Relaxed structures from a DFT study of an O vacancy holding one H in amorphous In-Ga-Zn oxide (In:Ga:Zn = 2:1:1)

They can include metastable forms and reference structures, such as a clean host or a free molecule. Learned potentials proposed many of the starting structures, and made any amorphous part.

A periodic cell (Ga18HIn36O98Zn18, charge +1), relaxed in r2SCAN:
171
Lattice="12.996 0 0 0 12.996 0 0 0 12.996" pbc="T T T"
O 5.621 2.52 0.041
O 3.301 1.038 0.071
O 3.009 6.252 0.105
O 5.315 8.422 0.091
O 10.391 2.277 0.153
Zn 4.149 11.652 0.151
O 10.979 12.581 0.245
In 10.547 6.529 0.411
In 7.349 8.592 0.496
O 8.375 12.617 0.486
O 5.552 12.806 0.865
In 12.106 3.588 0.974
In 4.844 6.694 1.102
Ga 9.734 0.726 1.216
O 9.014 7.641 1.207
O 1.071 10.411 1.215
Zn 8.694 3.869 1.279
Zn 5.854 3.921 1.389
Zn 2.538 4.433 1.358
O 8.204 2.005 1.546
O 0.625 5.068 1.474
Ga 2.554 9.058 1.458
O 10.426 4.739 1.726
O 1.067 0.392 1.874
In 4.27 1.231 1.926
O 1.159 7.836 1.877
O 7.097 10.117 1.939
O 3.692 10.655 1.862
Zn 7.059 11.993 1.855
O 11.548 7.368 2.123
O 6.469 7.472 2.341
O 4.229 5.179 2.418
O 2.777 2.879 2.547
O 3.807 8.078 2.465
O 7.35 4.513 2.563
In 12.761 9.417 2.596
O 10.801 10.157 2.56
In 2.07 11.786 2.715
O 12.171 2.469 2.794
In 5.336 9.471 2.784
In 9.811 8.338 2.948
O 10.046 0.391 3.025
O 5.487 2.552 2.951
In 0.17 6.375 3.184
In 1.137 1.895 3.404
Ga 7.203 6.16 3.359
In 7.437 2.029 3.504
Ga 10.168 4.934 3.545
O 6.871 12.959 3.526
O 3.266 0.351 3.667
Zn 4.151 3.684 3.771
Zn 10.237 11.523 3.776
Ga 10.825 1.842 3.861
O 9.007 6.334 3.916
Zn 3.669 6.566 3.851
O 0.916 10.662 3.929
O 9.568 3.254 4.123
O 11.75 5.287 4.355
O 1.853 6.089 4.397
O 12.897 8.154 4.492
O 5.893 10.137 4.695
O 9.67 8.813 4.923
Ga 6.824 11.781 4.935
O 6.378 6.515 4.994
O 0.912 3.149 5.123
O 0.979 0.574 5.277
O 3.672 7.902 5.269
O 8.66 11.57 5.259
O 4.167 4.623 5.402
O 11.43 11.288 5.391
Ga 2.89 0.451 5.516
O 7.365 2.464 5.543
O 10.903 1.418 5.652
Zn 8.861 7.02 5.816
In 11.578 9.077 5.834
In 0.514 11.547 5.792
In 2.076 4.626 5.911
In 1.653 7.865 5.862
In 5.551 8.393 5.907
O 2.754 11.681 6.05
Ga 11.806 5.541 6.182
Zn 12.797 2.03 6.255
In 9.262 3.162 6.347
O 5.795 12.511 6.303
Zn 10.236 12.66 6.258
Zn 8.888 10.005 6.363
In 6.04 5.056 6.457
O 10.727 6.978 6.565
O 7.611 8.51 6.626
O 3.743 1.566 6.739
In 5.891 1.599 6.724
O 0.468 6.083 6.707
O 8.245 5.069 6.846
O 0.598 9.54 6.767
O 11.2 4.005 6.949
In 4.301 11.402 7.367
O 4.725 9.341 7.642
O 10.479 9.594 7.621
O 5.544 3.544 7.803
O 5.901 6.73 7.933
O 2.26 4.447 7.957
O 2.298 7.507 7.96
O 12.782 11.932 8.039
O 9.544 12.348 7.981
O 12.661 1.886 8.172
O 9.555 2.593 8.349
Zn 10.572 7.761 8.313
Ga 7.251 7.958 8.333
O 7.049 1.365 8.46
In 3.578 3.039 8.607
In 1.145 10.361 8.63
Ga 11.371 3.12 8.688
Zn 8.612 5.257 8.757
In 1.023 6.027 8.758
Ga 3.646 8.375 8.806
O 2.444 12.147 8.799
O 8.836 7.218 9.041
In 10.976 11.199 9.008
In 0.93 0.554 9.141
O 5.146 11.662 9.239
In 8.868 0.808 9.345
O 12.512 4.507 9.53
O 12.097 7.219 9.489
Zn 5.821 0.367 9.591
Zn 6.646 3.034 9.562
Zn 5.39 5.878 9.591
O 7.433 9.265 9.56
H 10.007 5.019 9.84
O 2.704 9.625 9.828
O 4.926 1.99 10.004
O 2.093 2.224 10.017
O 7.125 4.891 10.049
O 4.186 4.568 10.278
O 4.37 7.505 10.321
O 12.824 10.1 10.259
Zn 3.43 11.462 10.355
Ga 11.345 5.748 10.531
O 10.254 9.728 10.547
O 10.968 2.65 10.562
In 6.586 10.75 10.64
O 10.232 12.642 10.551
Ga 8.778 8.411 10.738
Ga 11.76 8.589 10.828
O 1.445 5.827 10.868
O 7.205 12.707 10.877
O 8.092 2.173 11.045
In 0.808 3.614 11.015
O 0.257 0.033 11.065
O 10.358 7.274 11.408
Ga 3.165 5.436 11.482
Ga 9.536 3.126 11.635
O 4.788 10.524 11.619
In 11.533 0.948 11.714
In 3.973 2.488 11.744
O 7.589 7.332 11.7
Ga 4.179 8.756 11.703
Ga 7.346 5.537 11.817
O 8.124 9.948 12.022
In 1.039 10.154 12.057
O 2.426 11.73 12.073
In 9.589 11.401 12.166
O 11.979 5.303 12.279
O 2.537 3.829 12.381
O 8.896 4.674 12.446
O 12.765 8.399 12.352
In 6.996 1.017 12.627
O 0.121 2.357 12.572
O 2.568 8.784 12.587
In 1.354 0.5 12.814
O 5.92 5.295 12.924
In 0.901 6.756 12.985

A periodic cell (Ga18HIn36O98Zn18, charge +1), relaxed in HSE06:
171
Lattice="12.996 0 0 0 12.996 0 0 0 12.996" pbc="T T T"
In 0.902 6.753 0.015
O 3.291 1.126 0.071
O 3.006 6.302 0.066
O 5.33 8.391 0.065
O 10.38 2.277 0.152
Zn 4.151 11.614 0.154
O 10.926 12.584 0.227
In 10.564 6.563 0.423
In 7.356 8.588 0.487
O 8.34 12.647 0.484
O 5.504 12.833 0.86
In 12.098 3.609 0.972
In 4.843 6.687 1.095
Ga 9.713 0.737 1.22
O 9.044 7.692 1.211
O 1.072 10.406 1.236
Zn 5.88 3.901 1.349
Zn 8.706 3.873 1.298
Zn 2.524 4.414 1.366
O 0.625 5.082 1.484
Ga 2.56 9.058 1.461
O 8.226 2.014 1.599
O 10.431 4.76 1.729
Zn 7.012 12.007 1.838
O 1.11 0.402 1.875
In 4.213 1.221 1.942
O 1.169 7.842 1.898
O 7.047 10.129 1.885
O 3.688 10.647 1.876
O 11.563 7.363 2.14
O 6.471 7.47 2.329
O 4.181 5.19 2.398
O 3.822 8.079 2.45
O 2.759 2.865 2.576
O 7.335 4.528 2.552
In 12.79 9.418 2.629
O 10.845 10.145 2.588
In 2.074 11.784 2.716
O 12.172 2.479 2.786
In 5.34 9.46 2.777
O 5.477 2.545 2.895
O 10.076 0.392 3.015
In 9.846 8.341 2.954
In 0.179 6.384 3.201
In 1.117 1.895 3.415
Ga 7.199 6.165 3.358
In 7.397 1.997 3.501
Ga 10.18 4.952 3.549
O 6.862 12.939 3.529
O 3.287 0.313 3.676
Zn 4.169 3.7 3.747
Zn 3.64 6.588 3.838
Zn 10.283 11.535 3.774
Ga 10.82 1.857 3.854
O 9.002 6.337 3.913
O 0.937 10.674 3.94
O 9.594 3.282 4.144
O 11.755 5.314 4.363
O 1.845 6.088 4.419
O 12.917 8.164 4.518
O 5.909 10.114 4.678
O 9.702 8.801 4.92
Ga 6.835 11.764 4.934
O 6.35 6.504 4.984
O 0.922 3.132 5.135
O 0.999 0.557 5.276
O 3.66 7.917 5.269
O 8.668 11.557 5.25
O 4.167 4.6 5.401
O 11.457 11.287 5.402
Ga 2.904 0.439 5.521
O 7.382 2.414 5.528
O 10.918 1.414 5.634
Zn 8.883 7.02 5.814
In 11.593 9.086 5.846
In 0.535 11.537 5.799
In 2.082 4.612 5.904
In 1.657 7.858 5.892
In 5.548 8.382 5.888
O 2.765 11.686 6.095
Ga 11.81 5.543 6.192
Zn 12.795 2.011 6.258
In 9.259 3.179 6.337
Zn 8.895 9.986 6.341
O 5.814 12.49 6.307
Zn 10.245 12.661 6.254
In 6.021 5.064 6.463
O 10.736 6.98 6.577
O 7.607 8.495 6.614
O 3.773 1.554 6.725
In 5.909 1.585 6.726
O 0.471 6.07 6.721
O 8.224 5.054 6.841
O 0.613 9.551 6.791
O 11.188 4.019 6.957
In 4.333 11.374 7.357
O 4.741 9.322 7.625
O 10.482 9.595 7.608
O 5.545 3.534 7.79
O 2.271 4.429 7.939
O 5.911 6.717 7.937
O 2.315 7.466 7.956
O 9.54 12.361 7.976
O 12.742 11.927 8.08
O 12.657 1.887 8.176
O 9.558 2.596 8.323
Zn 10.582 7.767 8.324
Ga 7.252 7.956 8.322
O 7.048 1.351 8.461
In 3.579 3.027 8.596
Ga 11.368 3.123 8.688
In 1.121 10.393 8.659
Zn 8.596 5.267 8.754
In 1.034 5.996 8.754
Ga 3.64 8.374 8.788
O 2.391 12.17 8.837
O 8.835 7.222 9.036
In 10.938 11.196 8.999
In 0.902 0.567 9.17
O 5.121 11.66 9.233
In 8.887 0.831 9.318
O 12.504 4.496 9.55
O 12.101 7.219 9.506
Zn 5.826 0.357 9.591
Zn 6.63 3.024 9.56
Zn 5.386 5.877 9.597
O 7.418 9.249 9.563
O 2.707 9.632 9.78
H 10.012 5.016 9.862
O 4.905 1.98 9.989
O 2.083 2.244 10.007
O 7.119 4.886 10.054
O 4.177 4.566 10.28
O 4.358 7.51 10.307
O 12.858 10.097 10.318
Zn 3.406 11.457 10.357
Ga 11.355 5.755 10.548
O 10.268 9.711 10.508
O 10.213 12.643 10.543
O 10.939 2.623 10.552
In 6.562 10.727 10.624
Ga 8.788 8.409 10.733
Ga 11.778 8.59 10.844
O 1.437 5.799 10.851
O 7.17 12.669 10.892
O 8.098 2.134 11.02
In 0.821 3.614 11.017
O 0.251 0.077 11.1
O 10.368 7.284 11.423
Ga 3.153 5.444 11.473
Ga 9.517 3.107 11.631
O 4.78 10.506 11.609
In 11.515 0.951 11.725
In 3.995 2.53 11.731
O 7.62 7.322 11.712
Ga 4.177 8.738 11.702
Ga 7.347 5.531 11.82
O 8.134 9.947 12.004
In 1.036 10.168 12.097
In 9.533 11.441 12.145
O 2.423 11.752 12.099
O 11.97 5.322 12.302
O 2.551 3.849 12.389
O 8.868 4.637 12.446
O 12.779 8.38 12.37
In 6.969 0.994 12.591
O 0.11 2.39 12.575
O 2.578 8.827 12.592
In 1.371 0.541 12.816
O 5.685 2.547 12.944
O 5.913 5.304 12.919

A periodic cell (Ga18HIn36O98Zn18, charge -1), relaxed in r2SCAN:
171
Lattice="12.996 0 0 0 12.996 0 0 0 12.996" pbc="T T T"
O 3.311 0.931 0.031
In 0.795 6.669 0.039
O 5.599 2.511 0.128
Zn 4.139 11.703 0.105
O 2.93 6.225 0.179
O 5.261 8.478 0.178
O 11.005 12.687 0.197
In 10.406 6.511 0.476
O 8.411 12.669 0.457
In 7.308 8.671 0.559
O 5.626 12.816 0.757
In 12.054 3.634 0.892
Ga 9.766 0.794 1.172
Zn 8.66 3.879 1.243
In 4.762 6.739 1.175
O 1.05 10.386 1.174
O 9.019 7.804 1.257
Zn 5.822 3.977 1.439
Zn 2.542 4.429 1.41
O 8.251 2.031 1.543
Ga 2.519 9.039 1.45
O 0.631 5.005 1.575
O 1.06 0.385 1.811
O 10.378 4.727 1.791
O 3.683 10.651 1.778
Zn 7.093 12.053 1.823
In 4.378 1.223 1.859
O 1.121 7.815 1.885
O 7.057 10.182 2
O 11.513 7.357 2.168
O 6.449 7.495 2.329
O 2.834 2.815 2.518
O 4.211 5.186 2.487
O 7.344 4.541 2.598
O 3.751 8.107 2.552
In 12.754 9.407 2.6
In 2.08 11.789 2.644
O 12.146 2.474 2.668
O 10.824 10.21 2.659
In 5.281 9.519 2.797
O 10.013 0.417 2.984
O 5.518 2.561 2.971
In 9.822 8.39 3.028
In 0.138 6.358 3.232
In 1.104 1.927 3.279
Ga 7.181 6.203 3.379
O 6.872 0 3.514
O 3.477 0.191 3.528
In 7.48 2.052 3.516
Ga 10.111 4.907 3.603
Ga 10.872 1.824 3.82
Zn 4.148 3.638 3.798
O 8.985 6.359 3.93
O 0.967 10.637 3.879
Zn 10.218 11.573 3.914
Zn 3.721 6.545 3.982
O 9.596 3.199 4.24
O 11.712 5.241 4.405
O 1.838 6.115 4.451
O 12.874 8.145 4.527
O 5.83 10.177 4.709
O 6.216 6.595 4.929
Ga 6.841 11.785 4.913
O 1.172 0.528 5.045
O 0.969 3.167 5.008
O 9.625 8.863 5.001
O 8.654 11.594 5.241
Ga 3.053 0.386 5.344
O 11.405 1.146 5.391
O 4.131 4.642 5.399
O 3.65 7.897 5.383
O 7.277 2.584 5.53
O 11.461 11.26 5.492
In 0.555 11.549 5.714
Zn 8.844 7.111 5.84
In 2.048 4.617 5.937
In 1.625 7.844 5.904
In 11.555 9.08 5.874
In 5.533 8.464 5.969
O 2.797 11.666 6
Zn 0.06 1.88 6.113
Ga 11.75 5.516 6.224
O 5.827 12.518 6.307
In 5.988 5.122 6.426
In 9.075 3.293 6.472
Zn 10.423 12.893 6.495
O 3.79 1.551 6.6
O 10.728 6.99 6.561
Zn 8.955 10.219 6.596
In 5.905 1.613 6.727
O 8.146 5.269 6.683
O 7.597 8.636 6.691
O 0.632 9.563 6.744
O 0.423 6.01 6.757
O 10.993 4.105 7.109
In 4.3 11.454 7.382
O 9.975 1.76 7.627
O 4.641 9.39 7.696
O 10.559 9.461 7.731
O 5.566 3.577 7.796
O 5.855 6.795 7.916
O 9.482 12.002 7.935
O 12.96 1.942 8.012
O 2.245 4.422 7.977
O 2.2 7.492 8.045
O 12.794 11.959 8.058
O 7.171 1.409 8.415
Zn 10.571 7.611 8.366
Ga 7.267 7.955 8.354
Ga 11.44 2.886 8.493
In 1.135 10.354 8.605
In 3.654 3.117 8.656
H 8.628 3.631 8.657
O 2.499 12.114 8.746
Zn 8.497 5.226 8.781
In 0.928 5.954 8.824
Ga 3.571 8.388 8.836
In 1.007 0.532 9.104
O 8.802 7.118 9.074
In 11.029 11.069 9.068
In 8.994 0.737 9.246
O 5.194 11.743 9.247
Zn 5.936 0.437 9.561
Zn 6.79 3.112 9.578
O 12.49 4.297 9.587
Zn 5.326 5.962 9.604
O 12.005 6.998 9.59
O 7.464 9.248 9.606
O 2.643 9.642 9.876
O 5.042 2.053 10.021
O 2.232 2.151 10.033
O 10.656 2.279 10.123
O 6.968 5.044 10.149
O 12.778 9.98 10.187
O 4.124 4.619 10.266
O 4.367 7.57 10.335
Zn 3.458 11.457 10.335
O 10.267 12.534 10.506
Ga 11.15 5.451 10.635
In 6.636 10.809 10.628
O 10.248 9.681 10.655
Ga 8.755 8.405 10.835
O 7.322 12.769 10.825
O 1.437 5.739 10.911
Ga 11.705 8.444 10.863
O 0.225 0.082 10.99
In 0.923 3.55 10.968
O 8.073 2.369 11.057
Ga 9.578 3.458 11.358
O 10.262 7.254 11.483
In 11.475 1.016 11.609
Ga 3.163 5.402 11.569
O 4.819 10.552 11.592
Ga 4.208 8.791 11.732
In 4.009 2.423 11.751
O 7.486 7.422 11.786
Ga 7.217 5.626 11.901
In 1.053 10.071 11.988
O 2.375 11.7 12.005
O 8.087 10.019 12.07
In 9.617 11.411 12.175
O 12.783 8.369 12.335
O 2.591 3.766 12.426
O 11.998 5.38 12.429
O 0.097 2.363 12.489
In 7.091 1.124 12.574
O 8.756 4.836 12.577
O 2.59 8.763 12.589
In 1.321 0.476 12.751
O 10.374 2.429 12.928
O 5.746 5.325 12.949

A periodic cell (Ga18HIn36O98Zn18, charge -1), relaxed in HSE06:
171
Lattice="12.996 0 0 0 12.996 0 0 0 12.996" pbc="T T T"
O 3.288 0.938 0.025
O 5.582 2.503 0.147
In 0.777 6.657 0.065
Zn 4.13 11.688 0.092
O 2.913 6.237 0.168
O 5.275 8.446 0.161
O 10.958 12.691 0.175
In 10.389 6.506 0.486
O 8.385 12.699 0.471
In 7.315 8.661 0.56
O 5.597 12.828 0.746
In 12.05 3.642 0.903
Ga 9.754 0.807 1.179
In 4.758 6.729 1.171
O 1.044 10.369 1.151
Zn 8.655 3.893 1.282
O 9.022 7.811 1.281
Zn 2.53 4.421 1.421
Ga 2.52 9.026 1.435
Zn 5.811 3.98 1.456
O 8.255 2.042 1.584
O 0.627 5.013 1.591
O 1.047 0.379 1.792
In 4.364 1.228 1.845
O 10.383 4.732 1.806
O 3.675 10.627 1.757
Zn 7.052 12.047 1.81
O 1.119 7.816 1.891
O 7.012 10.177 1.961
O 11.521 7.346 2.171
O 6.437 7.487 2.33
O 2.825 2.796 2.522
O 4.192 5.175 2.472
O 3.752 8.094 2.536
O 7.324 4.554 2.611
In 12.771 9.403 2.594
In 2.076 11.781 2.581
O 12.161 2.484 2.674
O 10.857 10.194 2.675
In 5.271 9.5 2.785
O 10.041 0.428 2.98
O 5.507 2.539 2.981
In 9.856 8.383 3.032
In 0.142 6.369 3.248
In 1.103 1.91 3.274
Ga 7.18 6.211 3.388
O 3.476 0.149 3.468
In 7.449 2.001 3.519
O 6.864 12.962 3.518
Ga 10.127 4.918 3.617
Ga 10.882 1.837 3.824
Zn 4.144 3.629 3.802
O 1.015 10.615 3.833
O 8.985 6.357 3.936
Zn 10.239 11.574 3.913
Zn 3.707 6.541 3.988
O 9.632 3.219 4.262
O 11.722 5.266 4.42
O 1.826 6.117 4.472
O 12.892 8.156 4.545
O 5.832 10.148 4.684
O 6.229 6.601 4.947
Ga 6.848 11.751 4.912
O 1.198 0.503 5.015
O 1.018 3.144 5.008
O 9.664 8.852 4.995
O 8.656 11.546 5.206
Ga 3.086 0.357 5.284
O 11.441 1.154 5.38
O 4.129 4.671 5.388
O 3.646 7.903 5.385
O 7.327 2.492 5.528
O 11.524 11.263 5.478
In 0.62 11.513 5.649
Zn 8.853 7.113 5.838
In 2.053 4.613 5.938
In 1.632 7.84 5.923
In 11.574 9.092 5.876
In 5.528 8.469 5.96
O 2.825 11.66 5.988
Zn 0.098 1.867 6.108
Ga 11.747 5.524 6.241
O 5.868 12.475 6.33
In 5.97 5.142 6.446
O 3.851 1.528 6.478
In 9.083 3.293 6.454
Zn 10.535 12.887 6.52
O 10.727 6.995 6.573
Zn 8.972 10.205 6.57
In 5.926 1.584 6.725
O 8.125 5.233 6.685
O 7.599 8.634 6.683
O 0.659 9.587 6.747
O 0.423 5.997 6.773
O 10.978 4.127 7.126
In 4.308 11.46 7.381
O 9.986 1.783 7.612
O 4.635 9.399 7.677
O 10.575 9.473 7.717
O 5.558 3.561 7.776
O 5.871 6.798 7.92
O 9.518 12.023 7.918
O 12.951 1.945 8.009
O 2.254 4.418 7.969
O 2.205 7.469 8.041
O 12.739 11.977 8.123
Ga 7.271 7.971 8.348
O 7.171 1.394 8.434
Zn 10.574 7.626 8.372
Ga 11.435 2.897 8.496
In 1.094 10.402 8.61
In 3.679 3.186 8.712
H 8.612 3.617 8.69
O 2.463 12.143 8.731
Zn 8.471 5.237 8.772
In 0.931 5.94 8.825
Ga 3.55 8.414 8.817
In 0.988 0.553 9.111
O 8.8 7.133 9.072
In 11.007 11.061 9.088
In 9.019 0.742 9.193
O 5.163 11.767 9.252
Zn 5.936 0.449 9.594
Zn 6.814 3.116 9.589
O 12.488 4.286 9.598
Zn 5.342 6.015 9.638
O 11.996 6.989 9.604
O 7.442 9.249 9.615
O 2.611 9.664 9.832
O 5.041 2.079 10.047
O 2.233 2.179 10.028
O 10.633 2.265 10.117
O 6.964 5.061 10.166
O 12.776 9.979 10.212
O 4.124 4.67 10.27
O 4.372 7.622 10.306
Zn 3.429 11.459 10.318
O 10.228 12.537 10.501
O 10.243 9.66 10.627
In 6.612 10.807 10.624
Ga 11.156 5.447 10.658
Ga 8.756 8.406 10.832
O 1.423 5.705 10.9
Ga 11.704 8.436 10.876
O 7.287 12.752 10.863
O 0.211 0.143 10.997
In 0.914 3.539 10.971
O 8.053 2.383 11.099
Ga 9.568 3.463 11.373
O 10.265 7.259 11.507
In 11.447 1.024 11.61
Ga 3.135 5.391 11.578
O 4.807 10.547 11.58
Ga 4.22 8.788 11.733
In 4.005 2.418 11.77
O 7.506 7.421 11.8
Ga 7.224 5.626 11.919
In 1.06 10.055 11.981
O 2.349 11.706 11.993
O 8.086 10.023 12.064
In 9.551 11.457 12.162
O 12.808 8.348 12.325
O 2.597 3.761 12.429
O 0.084 2.386 12.497
O 11.996 5.389 12.457
In 7.074 1.132 12.58
O 8.751 4.838 12.606
O 2.603 8.774 12.577
In 1.308 0.49 12.743
O 10.37 2.427 12.942
O 5.751 5.326 12.96

A periodic cell (Ga18HIn36O98Zn18, charge +1), relaxed in r2SCAN:
171
Lattice="12.996 0 0 0 12.996 0 0 0 12.996" pbc="T T T"
O 5.604 2.534 0.038
O 3.297 1.018 0.071
O 10.389 2.302 0.129
O 3.025 6.247 0.108
O 5.305 8.44 0.109
Zn 4.136 11.683 0.157
O 11.003 12.607 0.263
In 10.556 6.537 0.375
In 7.337 8.579 0.523
O 8.387 12.627 0.482
In 12.091 3.608 0.939
O 5.561 12.822 0.866
In 4.845 6.704 1.113
Ga 9.738 0.748 1.203
O 9.003 7.617 1.211
O 1.065 10.418 1.216
Zn 8.688 3.888 1.283
Zn 2.534 4.446 1.349
Zn 5.853 3.936 1.381
O 0.614 5.094 1.424
O 8.2 2.015 1.533
Ga 2.551 9.073 1.461
O 10.428 4.752 1.715
Zn 7.065 11.994 1.843
O 1.065 0.398 1.875
In 4.268 1.243 1.924
O 1.163 7.844 1.877
O 7.091 10.119 1.949
O 3.685 10.673 1.867
O 11.544 7.37 2.112
O 4.229 5.193 2.427
O 6.458 7.475 2.376
O 2.787 2.898 2.537
O 3.802 8.096 2.474
O 7.339 4.517 2.571
In 12.753 9.416 2.588
O 10.787 10.147 2.564
In 2.059 11.796 2.725
O 12.185 2.486 2.776
In 5.325 9.491 2.794
O 10.043 0.397 3.012
O 5.488 2.556 2.95
In 9.808 8.317 2.953
In 0.173 6.38 3.164
In 1.151 1.907 3.394
Ga 7.216 6.16 3.373
In 7.432 2.017 3.49
Ga 10.188 4.944 3.527
O 6.876 12.948 3.524
O 3.253 0.37 3.669
Ga 10.839 1.845 3.83
Zn 4.166 3.7 3.777
Zn 3.659 6.577 3.848
Zn 10.237 11.53 3.763
O 9.021 6.326 3.926
O 0.905 10.665 3.933
O 9.575 3.256 4.074
O 11.769 5.283 4.341
O 1.849 6.096 4.395
O 12.887 8.155 4.485
O 5.899 10.136 4.71
O 9.655 8.798 4.931
Ga 6.826 11.785 4.945
O 0.954 3.152 5.119
O 6.473 6.521 5.053
O 0.974 0.577 5.279
O 3.679 7.894 5.285
O 8.661 11.567 5.277
O 4.203 4.65 5.406
O 11.428 11.301 5.382
Ga 2.886 0.459 5.523
O 7.383 2.43 5.532
O 10.876 1.431 5.632
In 11.568 9.097 5.809
In 0.515 11.552 5.801
In 2.104 4.641 5.916
Zn 8.831 6.964 5.862
In 1.645 7.865 5.863
In 5.566 8.384 5.905
O 2.764 11.683 6.047
Zn 12.798 2.055 6.231
Ga 11.818 5.534 6.169
Zn 10.225 12.659 6.247
In 9.298 3.134 6.267
O 5.802 12.513 6.318
Zn 8.877 9.983 6.356
In 6.096 5.051 6.502
O 10.716 6.955 6.561
O 3.746 1.572 6.742
In 5.899 1.604 6.731
O 0.469 6.095 6.71
O 7.617 8.505 6.687
O 0.59 9.539 6.759
O 11.263 3.949 6.887
O 8.294 5.007 6.91
In 4.304 11.392 7.374
O 10.483 9.61 7.625
O 4.767 9.327 7.665
O 5.535 3.539 7.813
O 2.269 4.476 7.962
O 5.893 6.738 7.964
O 2.279 7.531 7.973
O 12.791 11.913 8.047
O 9.585 12.437 8
O 12.646 1.838 8.141
Zn 10.687 7.779 8.28
O 9.524 2.715 8.355
Ga 7.156 8.022 8.386
O 7.063 1.394 8.472
In 3.56 3.04 8.606
In 1.149 10.333 8.633
Ga 11.429 3.124 8.664
Zn 8.926 4.648 8.824
In 0.998 6.043 8.774
Ga 3.656 8.36 8.812
O 2.443 12.134 8.793
In 10.977 11.229 9.016
In 0.931 0.543 9.144
O 8.874 7.395 9.076
O 5.14 11.672 9.249
In 8.873 0.854 9.386
O 12.533 4.488 9.495
H 8.958 6.527 9.522
O 12.081 7.19 9.513
Zn 5.826 0.377 9.572
Zn 6.598 3.052 9.59
Zn 5.428 5.86 9.616
O 7.432 9.332 9.589
O 2.727 9.622 9.83
O 4.907 1.984 10.001
O 2.075 2.229 10.014
O 7.185 4.891 10.033
O 4.206 4.56 10.287
O 4.382 7.499 10.334
O 12.836 10.055 10.257
Ga 11.121 5.631 10.407
Zn 3.42 11.465 10.36
O 10.966 2.611 10.515
O 10.274 9.815 10.599
O 10.223 12.664 10.57
In 6.567 10.8 10.684
Ga 8.772 8.556 10.838
Ga 11.745 8.559 10.842
O 1.454 5.84 10.884
O 7.193 12.751 10.888
O 8.117 2.211 11.05
In 0.789 3.641 11.023
O 0.249 0.014 11.063
O 10.294 7.358 11.412
Ga 3.178 5.433 11.481
Ga 9.57 3.196 11.608
O 4.773 10.534 11.64
In 11.538 0.96 11.712
In 3.953 2.474 11.742
O 7.558 7.367 11.663
Ga 4.174 8.759 11.708
Ga 7.351 5.56 11.806
O 8.115 9.985 12.073
In 1.022 10.153 12.059
O 2.413 11.725 12.074
O 11.868 5.249 12.193
In 9.628 11.415 12.188
O 2.533 3.83 12.377
O 12.741 8.398 12.378
O 8.876 4.7 12.472
In 7.01 1.052 12.637
O 0.125 2.355 12.565
O 2.556 8.777 12.589
In 1.341 0.493 12.815
O 5.928 5.32 12.923
In 0.927 6.783 12.963
